Relaxed structures from a DFT study of these cases:
- solid Mo(C12H18)(CO)3 (C12H18 has SMILES Cc1c(C)c(C)c(C)c(C)c1C); molecular crystal, 8 formula units per primitive cell, hypothetical packing copied from the Cr analogue
- gaseous Mo(C12H18)(CO)3 (C12H18 has SMILES Cc1c(C)c(C)c(C)c(C)c1C); 8 formula units per primitive cell, hypothetical packing copied from the Cr analogue

They can include metastable forms, forms that only their symmetry keeps from distorting, and reference structures, such as a clean host or a free molecule. Many lattices were held, and may come from another functional.

The crystal (Mo(C12H18)(CO)3), relaxed in rev-vdW-DF2 with the lattice free:
{"group": "Pbca", "cell": {"a": 13.563, "b": 13.643, "c": 15.187}, "sites": [["C", "8c", 0.0342, 0.6256, 0.4441], ["C", "8c", 0.0723, 0.0922, 0.2193], ["C", "8c", 0.0766, 0.1468, 0.8876], ["C", "8c", 0.0771, 0.1267, 0.055], ["C", "8c", 0.0852, 0.1576, 0.637], ["C", "8c", 0.1008, 0.6101, 0.0533], ["C", "8c", 0.1294, 0.1398, 0.9747], ["C", "8c", 0.1305, 0.111, 0.1362], ["C", "8c", 0.1903, 0.1345, 0.4857], ["C", "8c", 0.2052, 0.593, 0.2177], ["C", "8c", 0.2116, 0.6223, 0.0534], ["C", "8c", 0.2118, 0.657, 0.8881], ["C", "8c", 0.2168, 0.6617, 0.6416], ["C", "8c", 0.2355, 0.11, 0.1352], ["C", "8c", 0.2358, 0.1406, 0.9743], ["H", "8c", 0.0021, 0.6302, 0.6074], ["H", "8c", 0.0228, 0.0291, 0.2099], ["H", "8c", 0.0265, 0.156, 0.2369], ["H", "8c", 0.0627, 0.6717, 0.0858], ["H", "8c", 0.063, 0.5516, 0.4589], ["H", "8c", 0.0637, 0.6468, 0.3796], ["H", "8c", 0.0656, 0.6757, 0.4932], ["H", "8c", 0.0714, 0.6031, 0.9864], ["H", "8c", 0.0804, 0.5432, 0.0895], ["H", "8c", 0.0842, 0.2197, 0.8571], ["H", "8c", 0.1089, 0.094, 0.8407], ["H", "8c", 0.1193, 0.0748, 0.2757], ["H", "8c", 0.1361, 0.635, 0.216], ["H", "8c", 0.1383, 0.6886, 0.8974], ["H", "8c", 0.1854, 0.5147, 0.2237], ["H", "8c", 0.2022, 0.5873, 0.8524], ["H", "8c", 0.2452, 0.6139, 0.2775], ["H", "8c", 0.2464, 0.2067, 0.8451], ["Mo", "8c", 0.1846, 0.2354, 0.5761], ["O", "8c", 0.0238, 0.1127, 0.6745], ["O", "8c", 0.1555, 0.6195, 0.6815], ["O", "8c", 0.1944, 0.0774, 0.4274]]}

A free molecule (15 C, 18 H, 1 Mo and 3 O atoms), relaxed in rev-vdW-DF2:
37
pbc="F F F"
H 3.22 -1.454 -0.868
H 2.167 -2.687 -0.151
H 2.038 -2.299 -1.876
H 0.462 -0.921 -3.54
H -1.178 -1.298 -2.975
H 0.158 -2.36 -2.535
H 2.306 -0.079 2.588
H 2.774 -1.394 1.512
H 3.456 0.226 1.263
H -1.322 1.109 -3.203
H -2.575 0.246 -2.291
H -2.273 1.966 -1.982
H 0.892 3.106 1.672
H 0.008 2.045 2.785
H 1.754 1.836 2.552
H -2.461 2.442 -0.055
H -1.055 3.528 -0.185
H -1.491 2.795 1.373
O -3.16 -2.487 -0.537
O 0.135 -3.283 2.38
O -2.67 0.136 3.052
C -2.294 -1.882 -0.025
C -0.272 -2.366 1.77
C -1.998 -0.267 2.178
C 2.199 -1.867 -0.884
C -0.121 -1.311 -2.686
C 2.54 -0.324 1.546
C -1.788 1.012 -2.209
C 0.817 2.069 2.038
C -1.435 2.608 0.295
C 1.199 -0.779 -0.569
C 0.12 -0.485 -1.446
C 1.398 0.019 0.621
C -0.74 0.648 -1.184
C 0.554 1.133 0.881
C -0.543 1.43 -0.013
Mo -0.82 -0.811 0.705
